Relaxed surfaces of Cu2SnS3 (Cc)

Miller indices refer to the conventional cell with roughly a = 6.7 Å, b = 11.5 Å, c = 6.7 Å, beta = 109.5°. A slab's termination, or an adsorbate's site, needn't be the most stable one. Unless it was free, the lattice is the bulk crystal's, which may come from another functional.

A (110) slab (16 Cu, 24 S and 8 Sn atoms), relaxed in r2SCAN+rVV10 with the first 18 atoms held:
48
Lattice="6.634 0 0 2.2237 13.0355 0 0 0 25.2232" pbc="T T F"
Sn 6.625 6.012 10.718
Sn 7.736 12.53 10.718
S 2.313 5.536 11.527
S 3.425 12.054 11.527
Cu 2.287 1.053 11.65
Cu 3.398 7.571 11.65
S 4.403 0.752 12.437
S 5.515 7.269 12.437
Cu 5.578 2.705 12.612
Cu 6.69 9.223 12.612
S 1.156 2.394 13.105
S 2.267 8.912 13.105
Cu 2.261 4.344 13.503
Cu 3.373 10.862 13.503
S 4.473 4.1 14.032
S 5.584 10.617 14.032
Cu 5.604 6.049 14.367
Cu 6.715 12.567 14.367
S 3.357 5.289 7.509
S 4.665 11.655 7.465
Cu 2.814 12.614 7.878
Cu 3.19 0.484 8.394
Cu 4.534 6.897 8.418
S 5.488 0.642 8.525
S 6.748 6.987 8.544
Cu 6.664 2.305 9.441
Cu 7.817 8.713 9.428
S 3.361 8.479 9.506
S 2.213 2.065 9.574
Sn 3.275 4.264 9.574
Sn 4.395 10.64 9.664
S 6.717 10.255 10.546
S 5.529 3.783 10.599
S 1.093 5.6 15.023
S 2.202 12.129 15.036
Sn 1.06 1.249 15.203
Sn 2.303 7.677 15.187
S 3.438 0.904 15.877
S 4.57 7.237 16.042
Sn 5.601 9.471 16.164
Sn 4.458 3.253 16.298
Cu 1.539 4.274 16.74
Cu 2.707 10.801 16.719
S 6.733 2.572 17.044
S 7.901 9.053 16.976
Cu 5.144 12.384 17.22
S 3.339 4.307 18.021
S 4.495 10.549 18.045

A (001) slab (8 Cu, 12 S and 4 Sn atoms), relaxed in r2SCAN+rVV10 with the first 12 atoms held:
24
Lattice="6.6136 0 0 -3.3068 5.7256 0 0 0 24.5027" pbc="T T F"
S 1.144 2.732 10.266
S -2.373 4.755 10.264
S 4.439 1.036 10.383
Sn -0.085 4.658 11.005
Cu 0.014 0.933 11.11
Cu 3.26 2.882 11.115
S -0.181 0.971 13.388
S 3.336 2.993 13.39
S 0.017 4.69 13.507
Sn 2.106 1.067 14.128
Cu -1.162 2.844 14.239
Cu 2.206 4.793 14.234
S 2.069 0.945 7.215
S -1.054 2.971 7.223
S 2.243 4.661 7.216
Sn 4.397 0.96 7.81
Cu 1.097 2.851 7.94
Cu -2.235 4.771 7.939
S -1.108 2.941 16.522
S 2.21 4.839 16.518
S 2.222 1.052 16.594
Cu 4.45 1.024 16.666
Cu 1.08 2.966 16.686
Sn -2.261 4.754 17.869

A (010) slab (8 Cu, 12 S and 4 Sn atoms), relaxed in r2SCAN+rVV10 with the first 8 atoms held:
24
Lattice="6.6136 0 0 -2.2305 6.2478 0 0 0 24.066" pbc="T T F"
Cu -1.101 3.189 11.066
S -1.297 5.467 11.104
S 3.324 2.462 11.169
Sn 0.991 6.207 11.2
S 0.029 2.345 12.866
Cu 6.567 0.07 12.977
Cu 2.145 3.194 13.015
S 2.221 5.468 13.126
S 3.331 2.322 7.119
S -1.063 5.415 7.238
Cu 2.972 0.225 7.755
Cu 5.18 3.358 7.771
Sn 2.12 3.066 9.03
Cu -2.047 6.216 9.044
S 2.288 5.573 9.119
S -0.159 2.26 9.21
S 3.171 2.317 14.848
S -1.117 5.594 14.803
Sn 5.469 3.122 14.85
Cu 3.337 0.02 14.973
Cu 1.927 3.496 16.259
S 2.13 5.596 16.843
S 0.012 2.472 16.86
Sn -2.08 6.11 17.243
